Relaxed structures from a DFT study of the reaction C3H10NSi* + H2 → C3H11NSi + H* at a full inhibitor layer of hexamethyldisilazane (bound by SiMe3(NHSiMe3) → SiC3H10N* + SiC3H9*; 1.3 per nm²) on bare Mo(110)

They can include metastable forms and reference structures, such as a clean host or a free molecule. Learned potentials proposed many of the starting structures, and made any amorphous part.

A slab (C9H29Mo88NSi3), relaxed in r2SCAN+rVV10 with the first 44 atoms held:
130
Lattice="12.9631 0 0 -6.1003 11.8623 0 0 0 27.5" pbc="T T F"
Mo 6.482 0 6
Mo 9.15 0.539 6
Mo 11.819 1.078 6
Mo 1.525 1.618 6
Mo 4.194 2.157 6
Mo 6.863 2.696 6
Mo 9.532 3.235 6
Mo -0.762 3.774 6
Mo 1.906 4.314 6
Mo 4.575 4.853 6
Mo 7.244 5.392 6
Mo -3.05 5.931 6
Mo -0.381 6.47 6
Mo 2.288 7.01 6
Mo 4.956 7.549 6
Mo 7.625 8.088 6
Mo -2.669 8.627 6
Mo 0 9.166 6
Mo 2.669 9.706 6
Mo 5.338 10.245 6
Mo -4.956 10.784 6
Mo -2.288 11.323 6
Mo 0 0 8.223
Mo 2.669 0.539 8.223
Mo 5.338 1.078 8.223
Mo 8.007 1.618 8.223
Mo 10.676 2.157 8.223
Mo 0.381 2.696 8.223
Mo 3.05 3.235 8.223
Mo 5.719 3.774 8.223
Mo 8.388 4.314 8.223
Mo -1.906 4.853 8.223
Mo 0.763 5.392 8.223
Mo 3.431 5.931 8.223
Mo 6.1 6.47 8.223
Mo 8.769 7.01 8.223
Mo -1.525 7.549 8.223
Mo 1.144 8.088 8.223
Mo 3.813 8.627 8.223
Mo 6.482 9.166 8.223
Mo -3.813 9.706 8.223
Mo -1.144 10.245 8.223
Mo 1.525 10.784 8.223
Mo 4.194 11.323 8.223
Mo 4.581 4.87 10.446
Mo -0.38 6.486 10.448
Mo 4.962 7.549 10.449
Mo 9.15 0.539 10.452
Mo 11.815 1.081 10.453
Mo 1.516 1.61 10.463
Mo 4.185 2.149 10.461
Mo 6.872 2.703 10.453
Mo 9.53 3.234 10.454
Mo -0.751 3.782 10.472
Mo 1.894 4.311 10.479
Mo 7.24 5.383 10.464
Mo 9.906 5.92 10.462
Mo 2.273 7.016 10.465
Mo 7.627 8.075 10.455
Mo -2.654 8.633 10.45
Mo -0.001 9.181 10.455
Mo 2.677 9.707 10.462
Mo 5.344 10.243 10.453
Mo -4.957 10.796 10.458
Mo -2.293 11.316 10.466
Mo 0.371 11.857 10.463
Mo 3.101 3.249 12.536
Mo 5.366 1.085 12.56
Mo 7.999 1.605 12.582
Mo 10.679 2.154 12.591
Mo 5.705 3.782 12.605
Mo -1.931 4.864 12.551
Mo 3.457 5.975 12.605
Mo 8.791 7.038 12.551
Mo -1.517 7.533 12.567
Mo 1.17 8.068 12.609
Mo 3.822 8.656 12.584
Mo 6.499 9.196 12.565
Mo -3.812 9.697 12.613
Mo 1.556 10.79 12.583
Mo 4.202 11.334 12.593
Mo 6.856 11.86 12.599
Mo 2.659 0.522 12.7
Mo 0.33 2.676 12.653
Mo 8.375 4.289 12.72
Mo 0.786 5.368 12.685
Mo 6.083 6.488 12.717
Mo -1.118 10.22 12.711
H 1.874 6.553 13.752
N 0.856 3.898 14.348
H 2.666 1.479 14.624
H 1.845 3.909 14.633
H 9.302 4.333 14.638
H 6.074 7.459 14.609
H -0.164 10.244 14.611
Si 6.649 4.816 14.821
Si -2.829 10.719 14.818
H -1.765 5.69 15.28
C 6.262 6.624 15.34
C -1.006 10.414 15.34
C 2.851 0.653 15.359
H 10.923 2.538 15.423
C 8.457 4.485 15.365
H 5.862 2.723 15.944
H 4.572 3.936 15.925
Si -0.036 3.967 15.879
H 5.355 6.618 15.948
H 7.101 7.003 15.93
H -3.56 8.604 15.934
H -0.657 11.272 15.919
H 1.936 0.62 15.955
H 3.676 1.037 15.966
H -0.68 1.561 15.968
H 8.474 3.575 15.968
H 8.799 5.332 15.966
H -0.325 6.423 15.97
H -0.98 9.515 15.96
H -4.87 9.795 15.952
C -1.191 2.516 16.116
C 5.645 3.787 16.063
C -0.995 5.563 16.05
C -3.793 9.662 16.068
H -1.493 5.595 17.025
H 11.362 2.532 17.131
H 1.884 3.012 17.141
H 5.911 4.087 17.083
H 1.971 4.777 17.088
H -3.511 9.955 17.086
C 1.29 3.928 17.199
H 0.859 3.981 18.202
